Relaxed surfaces of Li13Zn11N12 (P1)

Miller indices refer to the conventional cell with roughly a = 6.9 Å, b = 7.7 Å, c = 7.7 Å, alpha = 72.5°, beta = 77.1°, gamma = 63.4°. A slab's termination, or an adsorbate's site, needn't be the most stable one. Unless it was free, the lattice is the bulk crystal's, which may come from another functional.

A (011) slab (26 Li, 24 N and 22 Zn atoms), relaxed in r2SCAN with the first 36 atoms held:
72
Lattice="6.8611 0 0 1.7152 8.9137 0 0 0 23.9288" pbc="T T F"
Li 5.146 0.911 9.946
Li 1.712 1.004 9.881
Li 6.857 3.938 9.89
Li 3.429 3.96 9.914
Li 1.639 6.969 9.934
Li 5.223 6.98 9.927
N 0.022 0.018 10.574
N 3.406 0.022 10.57
N 1.713 2.973 10.601
N 5.145 2.955 10.606
N 3.428 5.948 10.606
N 6.859 5.899 10.566
Zn 3.42 1.959 11.287
Zn 6.868 1.954 11.296
Zn 1.692 4.955 11.281
Zn 5.164 4.959 11.278
Li 6.86 7.924 11.286
Zn 3.431 7.953 11.265
Li 6.859 6.023 12.632
Li 5.223 8.878 12.641
Li 1.714 2.97 12.707
Li 5.143 2.96 12.688
Li 3.427 5.956 12.679
Li 8.502 8.857 12.651
N 3.429 1.98 13.394
N 6.86 1.983 13.396
N 1.714 4.95 13.388
N 5.143 4.963 13.374
N 3.426 7.904 13.383
N 6.862 7.924 13.446
Zn 1.713 0.949 14.077
Zn 5.148 0.99 14.132
Zn 3.438 3.969 14.104
Zn 6.85 3.991 14.092
Zn 1.691 6.913 14.114
Zn 5.162 6.948 14.09
Li 3.433 1.975 6.965
Li 6.854 1.978 6.964
Li 5.126 4.943 7
Li 1.735 4.971 6.986
Li 3.43 7.918 6.974
Li 6.858 7.916 6.998
N 1.715 0.999 7.783
N 5.143 0.984 7.808
N 6.855 3.945 7.803
N 3.433 3.966 7.829
N 1.715 6.932 7.816
N 5.145 6.933 7.818
Zn 1.717 2.974 8.436
Zn 0.007 0.005 8.467
Zn 3.421 0.008 8.467
Zn 5.14 2.942 8.47
Zn 6.859 5.921 8.466
Zn 3.432 5.968 8.499
Li 7.031 2.076 15.544
Li 5.141 4.962 15.461
Li 3.426 7.907 15.475
Li 6.859 7.923 15.513
Li 3.258 2.068 15.554
Li 1.714 4.768 15.56
N 1.712 0.944 16.245
N 3.454 3.979 16.236
N 6.834 3.978 16.233
N 5.143 0.983 16.305
N 1.711 6.926 16.299
N 5.145 6.937 16.281
Zn 5.146 2.981 16.708
Zn 0.016 0.018 16.766
Zn 3.408 0.015 16.761
Zn 3.427 5.917 16.757
Zn 6.86 5.91 16.754
Li 1.711 2.975 17.072

A (010) slab (26 Li, 24 N and 22 Zn atoms), relaxed in r2SCAN with the first 26 atoms held:
72
Lattice="6.8611 0 0 -1.7146 7.4778 0 0 0 26.9056" pbc="T T F"
Zn 5.145 5.102 11.427
Zn 1.718 5.089 11.494
N 0 6.297 11.747
N 3.431 6.297 11.751
Li 1.714 7.475 12.014
Li 5.146 7.467 12.035
Zn -0.022 2.373 12.576
Zn 3.449 2.377 12.577
N 5.145 3.533 12.811
N 1.714 3.536 12.874
Li -0.076 4.715 13.194
Li 3.509 4.729 13.197
Zn 0.009 7.082 13.708
Zn 3.421 7.106 13.716
N 0 0.79 13.969
N 3.428 0.81 13.969
Li 1.712 1.988 14.253
Li 5.144 2.067 14.272
Li 5.146 4.335 14.805
Zn 1.717 4.37 14.813
N 0.023 5.537 15.088
N 3.406 5.542 15.088
Li 5.147 6.598 15.341
Li 1.712 6.708 15.368
Zn -0.023 1.546 15.92
Zn 3.448 1.587 15.93
Zn 1.705 1.177 7.233
Zn 5.151 1.205 7.228
Li 1.724 3.455 7.182
Li 5.13 3.507 7.242
N 3.423 2.229 7.316
N 0.003 2.268 7.315
Li 1.718 6.019 8.135
Zn 5.145 6.079 8.366
N 3.448 7.089 8.445
N -0.017 7.08 8.45
Li 3.434 0.695 8.758
Li -0.008 0.866 8.79
Zn 3.388 3.141 9.13
Zn 0.032 3.22 9.113
N 5.137 4.344 9.41
N 1.719 4.321 9.475
Li 3.31 5.492 9.736
Li 0.131 5.526 9.754
Zn 1.704 0.405 10.395
Zn 5.154 0.391 10.396
N 3.428 1.562 10.64
N -0.002 1.58 10.658
Li 5.149 2.762 10.841
Li 1.705 2.764 10.878
N 1.711 2.73 16.147
N 5.148 2.7 16.188
Li -0.073 3.931 16.39
Li 3.507 3.951 16.397
Zn 0.007 6.243 17.075
Zn 3.421 6.25 17.074
N 1.71 7.468 17.401
N 5.149 7.455 17.393
Li 1.712 1.136 17.538
Li 5.145 1.127 17.557
Zn 5.148 3.522 18.115
Zn 1.714 3.554 18.064
N -0.001 4.697 18.392
N 3.431 4.699 18.389
Li 1.714 5.827 18.842
Li 5.144 5.822 18.821
Zn 0.003 1.134 19.173
Zn 3.425 1.14 19.173
N 1.712 2.04 19.444
N 5.146 2.01 19.474
Li 3.403 3.379 19.95
Li 0.027 3.374 19.951

A (10-1) slab (39 Li, 36 N and 33 Zn atoms), relaxed in r2SCAN with the first 36 atoms held:
108
Lattice="7.6707 0 0 -2.3019 10.0317 0 0 0 26.9065" pbc="T T F"
Li 6.128 1.414 11.522
Li 5.278 4.742 11.483
Li 4.599 8.08 11.536
N -0.763 3.341 11.801
N 6.119 6.697 11.799
N 5.361 10.017 11.818
Zn 0.778 1.906 12.086
Zn -0.033 5.307 12.075
Zn -0.753 8.621 12.099
Li 3.069 2.534 12.571
Li 2.318 5.739 12.572
Li 1.55 9.155 12.621
N 4.606 1.069 12.899
N 3.843 4.396 12.949
N 3.082 7.74 12.906
Zn 5.363 3.016 13.186
Zn 4.6 6.308 13.223
Zn 3.837 9.682 13.217
Li 0.011 3.522 13.74
Li 0.766 0.101 13.819
Li -0.788 6.929 13.821
N 1.531 2.111 14.031
N 0.768 5.455 14.027
N 0.04 8.808 13.995
Zn 3.064 0.707 14.27
Zn 2.318 4.047 14.308
Zn 1.564 7.398 14.283
Li 5.356 1.247 14.853
Li 4.601 4.56 14.873
Li 3.921 7.936 14.908
N 6.144 3.166 15.135
N 5.355 6.475 15.148
N 4.562 9.882 15.141
Zn -0.016 1.741 15.414
Zn -0.786 5.112 15.408
Li -1.537 8.444 15.424
Li 2.11 0.514 6.923
Li 1.368 3.828 6.946
Li 0.58 7.15 6.914
N 3.023 2.459 7.448
N 2.257 5.785 7.446
N 1.513 9.149 7.45
Zn 3.543 4.33 7.75
Zn 4.273 1 7.777
Zn 2.735 7.646 7.772
Li 6.993 1.606 8.035
Li 6.229 4.942 8.015
Li 5.443 8.296 8.017
N 0.782 0.175 8.473
N 0.042 3.521 8.478
N -0.746 6.882 8.457
Zn 0 8.801 8.74
Zn 1.543 2.112 8.795
Zn 0.767 5.456 8.788
Li 3.851 2.71 9.434
Li 3.09 5.919 9.432
Li 2.333 9.332 9.375
N 5.389 1.24 9.525
N 4.669 4.59 9.451
N 3.845 7.917 9.52
Zn 6.203 3.2 9.781
Zn 5.403 6.511 9.753
Zn 4.64 9.858 9.79
Li 1.532 0.334 10.418
Li -0.015 7.053 10.409
Li 0.849 3.715 10.463
N 2.297 2.252 10.73
N 1.508 5.659 10.729
N 0.783 8.979 10.717
Zn 3.804 0.887 10.986
Li 3.04 4.216 11.002
Zn 2.273 7.544 10.991
Li 1.506 5.624 16.04
Li 0.666 8.968 16.018
Li 2.273 2.274 16.076
N 3.811 0.894 16.254
N 3.052 4.202 16.281
N 2.295 7.562 16.256
Zn 4.6 2.81 16.474
Zn 3.822 6.108 16.504
Zn 3.007 9.535 16.484
Li -0.72 3.348 17.026
Li -1.503 6.768 16.985
Li -2.249 9.972 16.979
N 0.74 1.923 17.421
N -0.041 5.287 17.41
N -0.783 8.612 17.526
Zn 0.718 7.202 17.822
Zn 2.226 0.501 17.885
Zn 1.448 3.88 17.882
Li 3.028 7.745 18.108
Li 4.461 1.201 18.211
Li 3.756 4.159 18.23
N 5.419 2.998 18.435
Zn 6.78 1.544 18.527
Zn 5.985 4.897 18.506
N 4.639 6.358 18.484
N 3.866 9.676 18.478
Zn 5.259 8.252 18.593
N 3.178 0.704 19.63
N 2.366 4.107 19.635
Zn 3.046 5.949 19.643
N 1.666 7.414 19.594
Zn 2.258 9.345 19.668
Li 0.049 8.797 19.757
Li 1.856 2.19 19.851
Li 0.834 5.498 19.906
Li 4.057 2.657 19.99
